Relaxed surfaces of Zr6Pd16In7 (Fm-3m)

Miller indices refer to the conventional cell with roughly a = 12.8 Å. A slab's termination, or an adsorbate's site, needn't be the most stable one. Unless it was free, the lattice is the bulk crystal's, which may come from another functional.

A (111) slab (14 In, 32 Pd and 12 Zr atoms), relaxed in r2SCAN with the first 22 atoms held:
58
Lattice="9.051 0 0 -4.5255 7.8384 0 0 0 28.485" pbc="T T F"
Pd 4.526 0.104 11.821
Pd 2.353 3.867 11.821
Pd 6.698 3.867 11.821
Pd 0 0 12.458
In 0 2.613 12.708
In 4.526 2.613 12.708
In -2.263 6.532 12.708
In 2.263 6.532 12.708
Pd 0 5.226 12.958
Pd 2.353 1.358 13.595
Pd 6.698 1.358 13.595
Pd 4.526 5.122 13.595
Zr -1.853 4.156 14.89
Zr 1.853 4.156 14.89
Zr 0 7.365 14.89
Pd 0 1.977 15.254
Pd -2.813 6.85 15.254
Pd 2.813 6.85 15.254
Pd 4.526 2.613 15.369
In 2.263 1.306 16.403
In 6.788 1.306 16.403
In 4.526 5.226 16.403
Pd 2.648 1.529 7.813
Pd 6.403 1.529 7.813
Pd 4.526 4.781 7.813
Zr 0 1.897 7.956
Pd 0 5.226 8.015
Zr -2.883 6.89 7.956
Zr 2.883 6.89 7.956
In 4.526 0.004 8.881
In 2.266 3.917 8.881
In 6.785 3.917 8.881
Pd 4.526 2.613 9.967
Pd 0 3.339 10.192
Pd -1.634 6.169 10.192
Pd 1.634 6.169 10.192
Zr 1.922 1.109 10.626
Zr 7.129 1.109 10.626
Zr 4.526 5.62 10.626
Pd 0 0 17.46
Pd 4.526 0.517 17.603
Pd 2.71 3.661 17.603
Pd 6.341 3.661 17.603
Zr 0 3.104 17.862
Zr -1.838 6.287 17.862
Zr 1.838 6.287 17.862
Pd 2.131 1.23 19.143
Pd 6.92 1.23 19.143
Pd 4.526 5.378 19.143
Pd 4.526 2.613 19.418
Pd 0 5.226 19.691
In 0 0 20.268
In 4.526 0.149 20.376
In 2.392 3.844 20.376
In 6.659 3.844 20.376
Pd 0 2.621 20.502
Pd -2.256 6.528 20.502
Pd 2.256 6.528 20.502

A (111) slab (14 In, 32 Pd and 12 Zr atoms), relaxed in r2SCAN with the first 29 atoms held:
58
Lattice="9.051 0 0 -4.5255 7.8384 0 0 0 30.4176" pbc="T T F"
Pd 0 0 11.979
Pd 4.526 0.636 12.094
Pd 2.813 3.601 12.094
Pd 6.238 3.601 12.094
Zr 0 3.086 12.458
Zr -1.853 6.295 12.458
Zr 1.853 6.295 12.458
Pd 2.173 1.254 13.754
Pd 6.878 1.254 13.754
Pd 4.526 5.33 13.754
Pd 0 5.226 14.391
In 0 0 14.641
In 4.526 0 14.641
In -2.263 3.919 14.641
In 2.263 3.919 14.641
Pd 4.526 2.613 14.89
Pd 0 2.509 15.528
Pd -2.353 6.584 15.528
Pd 2.353 6.584 15.528
Zr 2.673 1.543 16.823
Zr 6.378 1.543 16.823
Zr 4.526 4.752 16.823
Pd -1.712 4.237 17.187
Pd 1.712 4.237 17.187
Pd 0 7.203 17.187
Pd 0 0 17.302
In 0 2.613 18.336
In -2.263 6.532 18.336
In 2.263 6.532 18.336
Pd 0 5.226 7.952
Pd 0 2.143 9.725
Zr -1.707 4.24 9.73
Zr 1.707 4.24 9.73
Pd -2.67 6.767 9.725
Pd 2.67 6.767 9.725
Zr 0 7.196 9.73
Pd 4.526 2.613 9.968
In 2.247 1.298 10.84
In 6.804 1.298 10.84
In 4.526 5.243 10.84
Pd 0 5.226 19.384
Pd 1.739 1.004 19.522
Pd 7.312 1.004 19.522
Pd 4.526 5.83 19.522
Zr 4.526 0.481 19.808
Zr 2.679 3.679 19.808
Zr 6.372 3.679 19.808
Pd 0 2.7 21.124
Pd -2.187 6.488 21.124
Pd 2.187 6.488 21.124
Pd 4.526 2.613 21.59
In 0 5.226 22.148
In 2.054 1.186 22.203
In 6.997 1.186 22.203
In 4.526 5.466 22.203
Pd 4.526 0.021 22.423
Pd 2.281 3.909 22.423
Pd 6.77 3.909 22.423

A (110) slab (21 In, 48 Pd and 18 Zr atoms), relaxed in r2SCAN with the first 29 atoms held:
87
Lattice="9.051 0 0 0 12.8001 0 0 0 26.8642" pbc="T T F"
Pd 4.526 4.411 12.026
Pd 4.526 8.389 12.026
Zr 1.853 0 12.166
Zr 7.198 0 12.166
Pd 0 4.864 12.486
Pd 0 7.936 12.486
In 2.263 3.2 12.576
In 6.788 3.2 12.576
In 2.263 9.6 12.576
In 6.788 9.6 12.576
Pd 4.526 1.536 12.666
Pd 4.526 11.264 12.666
Zr 2.673 6.4 12.986
Zr 6.378 6.4 12.986
Pd 0 1.989 13.126
Pd 0 10.811 13.126
In 0 0 14.839
In 4.526 0 14.839
Pd 2.353 1.536 14.839
Pd 6.698 1.536 14.839
Zr 4.526 3.78 14.839
Pd 1.712 4.411 14.839
Pd 7.339 4.411 14.839
In 0 6.4 14.839
Pd 1.712 8.389 14.839
Pd 7.339 8.389 14.839
Zr 4.526 9.02 14.839
Pd 2.353 11.264 14.839
Pd 6.698 11.264 14.839
Pd 0 1.711 7.694
In 2.299 3.189 7.739
In 6.752 3.189 7.739
In 2.299 9.611 7.739
In 6.752 9.611 7.739
Pd 0 11.089 7.694
Pd 4.526 1.443 8.082
Zr 2.423 6.4 8.086
Zr 6.628 6.4 8.086
Pd 4.526 11.357 8.082
Pd 0 4.683 8.206
Pd 0 8.117 8.206
Pd 4.526 4.435 8.525
Pd 4.526 8.365 8.525
Zr 1.904 0 8.705
Zr 7.147 0 8.705
Pd 2.811 2.067 10.236
Pd 6.24 2.067 10.236
Pd 2.811 10.733 10.236
Pd 6.24 10.733 10.236
Zr 0 2.595 10.273
Pd 2.18 4.828 10.29
Pd 6.871 4.828 10.29
In 0 6.4 10.297
In 4.526 6.4 10.324
Pd 2.18 7.972 10.29
Pd 6.871 7.972 10.29
Zr 0 10.205 10.273
In 4.526 0 10.411
Pd 0 2.125 16.461
Pd 0 10.675 16.461
Zr 2.68 6.4 16.619
Zr 6.371 6.4 16.619
Pd 4.526 1.464 17.075
Pd 4.526 11.336 17.075
In 2.371 3.143 17.16
In 6.68 3.143 17.16
Pd 0 4.934 17.188
Pd 0 7.866 17.188
In 2.371 9.657 17.16
In 6.68 9.657 17.16
Zr 1.904 0 17.273
Zr 7.147 0 17.273
Pd 4.526 4.581 17.642
Pd 4.526 8.219 17.642
Zr 0 2.958 19.08
Pd 2.181 4.976 19.133
Pd 6.87 4.976 19.133
Pd 2.181 7.824 19.133
Pd 6.87 7.824 19.133
Zr 0 9.842 19.08
Pd 2.302 1.563 19.38
Pd 6.749 1.563 19.38
Pd 2.302 11.237 19.38
Pd 6.749 11.237 19.38
In 4.526 0 19.469
In 0 6.4 19.668
In 4.526 6.4 19.712

A (331) slab (28 In, 64 Pd and 24 Zr atoms), relaxed in r2SCAN with the first 45 atoms held:
116
Lattice="9.051 0 0 4.5255 19.7262 0 0 0 27.0402" pbc="T T F"
Pd 4.526 12.5 11.435
Pd 2.353 2.534 11.552
Pd 6.698 2.534 11.552
Zr 7.198 14.11 11.57
Zr 10.904 14.11 11.57
In 4.526 1.038 11.905
In 9.051 1.038 11.905
In 6.788 10.901 11.905
In 11.314 10.901 11.905
Zr 2.673 7.693 12.24
Zr 6.378 7.693 12.24
Pd 6.878 19.269 12.257
Pd 11.224 19.269 12.257
Pd 9.051 9.303 12.374
Pd 4.526 9.849 12.718
Zr 9.051 17.086 12.772
Pd 6.238 16.471 12.917
Pd 11.864 16.471 12.917
Pd 9.051 3.367 13.115
Pd 9.051 6.312 13.079
In 2.263 4.672 13.373
In 6.788 4.672 13.373
In 4.526 14.535 13.373
Pd 4.526 5.977 13.631
Pd 4.526 3.032 13.667
Pd 6.238 12.599 13.829
Pd 11.864 12.599 13.829
Zr 9.051 11.985 13.974
Pd 4.526 19.221 14.028
Pd 4.526 0.041 14.372
Zr 1.853 1.651 14.506
Zr 7.198 1.651 14.506
Pd 6.878 9.801 14.489
Pd 11.224 9.801 14.489
In 4.526 8.306 14.841
In 9.051 8.306 14.841
In 6.788 18.169 14.841
In 11.314 18.169 14.841
Pd 2.173 6.81 15.194
Pd 6.878 6.81 15.194
Zr 7.198 14.96 15.177
Zr 10.904 14.96 15.177
Pd 4.526 16.57 15.311
Zr 9.051 4.627 15.708
Pd 9.051 17.117 15.655
In 4.526 0.087 7.509
Pd 7.065 17.962 7.966
Pd 11.037 17.962 7.966
Pd 4.526 4.839 8.318
Zr 4.526 17.002 8.437
Pd 9.051 5.283 8.626
In 2.218 3.481 8.694
In 6.833 3.481 8.694
In 4.526 13.425 8.714
In 9.051 13.411 8.658
Pd 6.698 14.956 8.838
Pd 11.404 14.956 8.838
Zr 2.702 6.656 9.067
Zr 6.349 6.656 9.067
Pd 4.526 2.059 9.374
Pd 6.719 12.139 9.496
Pd 11.383 12.139 9.496
Zr 1.999 0.418 9.559
Zr 7.052 0.418 9.559
Pd 9.051 2.527 9.737
Pd 7.055 9.162 9.828
Pd 11.047 9.162 9.828
Zr 4.526 10.049 9.997
Pd 9.051 18.796 10.13
Pd 9.051 15.701 10.176
In 9.051 7.402 10.385
In 6.86 17.125 10.451
In 11.242 17.125 10.451
Pd 4.526 15.409 10.739
Pd 4.526 18.366 10.759
Pd 1.605 5.204 10.878
Pd 7.446 5.204 10.878
Zr 4.526 4.671 11.096
Pd 9.051 12.03 11.07
Pd 4.526 10.774 15.841
Pd 2.816 4.16 15.899
Pd 6.235 4.16 15.899
Pd 4.526 13.66 16.005
In 4.526 2.118 16.183
In 6.947 11.868 16.319
In 11.155 11.868 16.319
Pd 9.051 13.419 16.545
Pd 2.772 0.17 16.792
Pd 6.279 0.17 16.792
Pd 9.051 10.069 16.916
Zr 4.526 19.419 16.88
Pd 4.526 6.781 17.023
Zr 2.536 8.843 17.14
Zr 6.516 8.843 17.14
Pd 9.051 7.139 17.307
Pd 6.682 17.102 17.37
Pd 11.42 17.102 17.37
Pd 6.71 14.129 17.818
Pd 11.392 14.129 17.818
Zr 1.935 2.537 17.855
Zr 7.116 2.537 17.855
In 4.526 15.614 18
Pd 4.526 4.091 18.146
In 2.275 5.804 18.09
In 6.776 5.804 18.09
In 9.051 15.664 18.09
Zr 4.526 11.937 18.194
Pd 9.051 18.307 18.32
Pd 9.051 4.358 18.482
Pd 4.526 1.358 18.773
Pd 6.954 10.913 18.79
Pd 11.148 10.913 18.79
Pd 4.526 18.069 19.119
Pd 9.051 1.206 19.243
In 6.866 19.351 19.439
In 11.236 19.351 19.439

A (100) slab (14 In, 32 Pd and 12 Zr atoms), relaxed in r2SCAN:
58
Lattice="9.051 0 0 0 9.051 0 0 0 27.8001" pbc="T T F"
In 6.631 2.42 7.569
In 2.42 6.631 7.569
Pd 4.132 1.926 8.724
Pd 1.926 4.132 8.724
Zr 4.526 4.526 8.681
Pd 7.125 4.919 8.724
Pd 4.919 7.125 8.724
Pd 6.736 0.259 9.189
Pd 8.792 2.315 9.189
Pd 0.259 6.736 9.189
Pd 2.315 8.792 9.189
In 0 0 10.471
In 4.526 0 10.614
In 0 4.526 10.614
Zr 6.406 2.645 10.753
Zr 2.645 6.406 10.753
Zr 2.625 2.625 10.895
Zr 6.426 6.426 10.895
Pd 2.107 0.003 12.212
Pd 0.003 2.107 12.212
Pd 9.048 6.944 12.212
Pd 6.944 9.048 12.212
Pd 4.505 1.618 12.708
Pd 1.618 4.505 12.708
Pd 7.433 4.546 12.708
Pd 4.546 7.433 12.708
Zr 4.526 4.526 13.359
In 6.778 2.273 13.849
In 2.273 6.778 13.849
In 2.252 2.252 13.951
In 6.799 6.799 13.951
Zr 0 0 14.441
Pd 6.144 0.02 15.092
Pd 9.031 2.907 15.092
Pd 0.02 6.144 15.092
Pd 2.907 9.031 15.092
Pd 4.529 2.418 15.588
Pd 2.418 4.529 15.588
Pd 6.633 4.522 15.588
Pd 4.522 6.633 15.588
Zr 7.151 1.9 16.905
Zr 1.9 7.151 16.905
Zr 1.88 1.88 17.047
Zr 7.171 7.171 17.047
In 4.526 0 17.186
In 0 4.526 17.186
In 4.526 4.526 17.329
Pd 4.266 2.21 18.611
Pd 2.21 4.266 18.611
Pd 6.841 4.785 18.611
Pd 4.785 6.841 18.611
Zr 0 0 19.119
Pd 6.452 0.394 19.076
Pd 8.657 2.599 19.076
Pd 0.394 6.452 19.076
Pd 2.599 8.657 19.076
In 2.106 2.106 20.231
In 6.945 6.945 20.231
